Relaxed structures: Fm-3m CaSe(100) on I-4m2 KGa3(112)

4 cells of CaSe(100) on 1 of KGa3(112), with [01-1] along [11-1]; the film is strained by +4.4% and +1.9% in the plane and −1.0% along its normal. The learned potential PET-MAD placed the film on the substrate, for up to three pairs of terminations. DFT then relaxed up to 6 Å on each side of the interface, with the rest of the substrate held and the rest of the film rigid, and the same atoms of each slab alone.

The interface (28 Ca, 54 Ga, 18 K and 28 Se atoms), relaxed in r2SCAN+rVV10:
128
Lattice="8.5341 0 0 0 8.7393 0 0 0 56" pbc="T T F"
Ga 2.956 5.056 6.995
K 3.104 1.651 7.524
Ga 1.631 7.281 7.565
Ga 0.594 4.917 8.08
K 5.923 4.332 8.444
Ga 3.983 7.158 8.452
Ga 5.933 8.63 8.799
Ga 8.096 7.513 8.95
K 0.111 2.156 9.786
Ga 2.682 5.317 9.754
Ga 1.935 7.783 10.236
Ga 0.244 5.705 10.551
Ga 5.174 1.273 10.697
Ga 3.613 3.447 11.212
Ga 2.808 0.905 11.691
K 5.412 6.442 11.654
Ga 6.074 2.987 12.204
K 8.119 0 12.542
Ga 8.119 4.37 12.542
Ga 1.614 3.032 12.89
Ga 4.866 0.9 13.433
K 2.297 6.554 13.469
Ga 4.153 3.47 13.858
Ga 2.481 1.338 14.345
Ga 7.459 5.708 14.492
Ga 5.787 7.84 14.979
K 7.644 2.185 15.368
Ga 5.075 5.269 15.404
Ga 8.327 7.401 15.947
Ga 1.822 0 16.295
K 1.822 4.37 16.295
Ga 3.852 7.401 16.643
K 4.534 2.185 17.222
Ga 7.103 5.269 17.187
Ga 6.391 7.84 17.611
Ga 4.719 5.708 18.098
Ga 1.163 1.338 18.246
Ga 8.025 3.47 18.733
K 1.347 6.554 19.122
Ga 7.312 0.9 19.157
Ga 2.03 3.032 19.701
K 4.059 0 20.049
Ga 4.059 4.37 20.049
Ga 6.089 3.032 20.396
Ga 0.806 0.9 20.94
K 6.771 6.554 20.976
Ga 0.094 3.47 21.365
Ga 6.956 1.338 21.852
Ga 3.4 5.708 21.999
Ga 1.728 7.84 22.486
K 3.585 2.185 22.875
Ga 1.016 5.269 22.911
Ga 4.267 7.401 23.454
K 6.339 4.321 23.821
Ga 6.339 8.719 23.806
Ga 8.348 7.327 24.168
K 0.509 2.001 24.686
Ga 3.077 5.242 24.662
Ga 2.273 7.783 25.102
Ga 0.654 5.487 25.571
Ga 5.649 1.359 25.755
Ga 4.017 3.413 26.084
Ga 3.21 0.944 26.513
K 5.942 6.546 26.614
Ga 6.347 3.139 27.458
Ga 0 4.112 27.501
Ga 2.001 2.817 27.939
K 8.445 0.173 28.222
Ga 5.255 0.638 28.22
K 2.801 6.199 28.369
Ga 4.272 3.127 28.815
Ga 2.93 0.698 29.293
Se 8.144 6.029 31.307
Se 8.109 1.587 31.393
Ca 1.716 3.74 31.406
Ca 6.069 3.835 31.409
Se 3.849 5.97 31.429
Ca 5.939 8.181 31.433
Se 3.864 1.625 31.629
Ca 1.67 8.124 31.661
Ca 8.114 5.975 34.345
Ca 8.106 1.619 34.351
Se 1.707 3.8 34.354
Se 6 3.803 34.353
Ca 3.866 5.96 34.362
Se 5.99 8.156 34.368
Ca 3.853 1.614 34.452
Se 1.715 8.158 34.459
Se 3.853 1.61 37.311
Se 8.12 1.61 37.311
Ca 1.72 3.795 37.311
Ca 5.987 3.795 37.311
Se 3.853 5.98 37.311
Se 8.12 5.98 37.311
Ca 1.72 8.165 37.311
Ca 5.987 8.165 37.311
Ca 3.853 1.61 40.242
Ca 8.12 1.61 40.242
Se 1.72 3.795 40.242
Se 5.987 3.795 40.242
Ca 3.853 5.98 40.242
Ca 8.12 5.98 40.242
Se 1.72 8.165 40.242
Se 5.987 8.165 40.242
Se 3.853 1.61 43.173
Se 8.12 1.61 43.173
Ca 1.72 3.795 43.173
Ca 5.987 3.795 43.173
Se 3.853 5.98 43.173
Se 8.12 5.98 43.173
Ca 1.72 8.165 43.173
Ca 5.987 8.165 43.173
Ca 3.856 1.611 46.125
Ca 8.123 1.611 46.125
Se 1.717 3.794 46.081
Se 5.984 3.794 46.081
Ca 3.856 5.981 46.125
Ca 8.123 5.981 46.125
Se 1.717 8.164 46.081
Se 5.984 8.164 46.081
Ca 1.721 3.793 48.946
Ca 5.988 3.793 48.946
Ca 1.721 8.163 48.946
Ca 5.988 8.163 48.946
Se 3.853 1.609 49.056
Se 8.12 1.609 49.056
Se 3.853 5.979 49.056
Se 8.12 5.979 49.056

The strained slab of Fm-3m CaSe(100) alone (28 Ca and 28 Se atoms), relaxed in r2SCAN+rVV10:
56
Lattice="8.5341 0 0 0 8.7393 0 0 0 30.72" pbc="T T F"
Se 3.881 1.634 6.546
Se 8.148 1.634 6.546
Se 3.881 6.004 6.546
Se 8.148 6.004 6.546
Ca 1.75 3.818 6.656
Ca 6.016 3.818 6.656
Ca 1.75 8.188 6.656
Ca 6.016 8.188 6.656
Ca 3.882 1.634 9.477
Ca 8.149 1.634 9.477
Se 1.747 3.82 9.52
Se 6.014 3.82 9.52
Ca 3.882 6.004 9.477
Ca 8.149 6.004 9.477
Se 1.747 8.19 9.52
Se 6.014 8.19 9.52
Se 3.883 1.636 12.429
Se 8.15 1.636 12.429
Ca 1.749 3.821 12.429
Ca 6.016 3.821 12.429
Se 3.883 6.006 12.429
Se 8.15 6.006 12.429
Ca 1.749 8.19 12.429
Ca 6.016 8.19 12.429
Ca 3.883 1.636 15.36
Ca 8.15 1.636 15.36
Se 1.749 3.821 15.36
Se 6.016 3.821 15.36
Ca 3.883 6.006 15.36
Ca 8.15 6.006 15.36
Se 1.749 8.19 15.36
Se 6.016 8.19 15.36
Se 3.883 1.636 18.291
Se 8.15 1.636 18.291
Ca 1.749 3.821 18.291
Ca 6.016 3.821 18.291
Se 3.883 6.006 18.291
Se 8.15 6.006 18.291
Ca 1.749 8.19 18.291
Ca 6.016 8.19 18.291
Ca 3.886 1.637 21.243
Ca 8.153 1.637 21.243
Se 1.746 3.82 21.2
Se 6.013 3.82 21.2
Ca 3.886 6.007 21.243
Ca 8.153 6.007 21.243
Se 1.746 8.19 21.2
Se 6.013 8.19 21.2
Ca 1.751 3.819 24.064
Ca 6.018 3.819 24.064
Ca 1.751 8.189 24.064
Ca 6.018 8.189 24.064
Se 3.882 1.635 24.174
Se 8.149 1.635 24.174
Se 3.882 6.005 24.174
Se 8.149 6.005 24.174
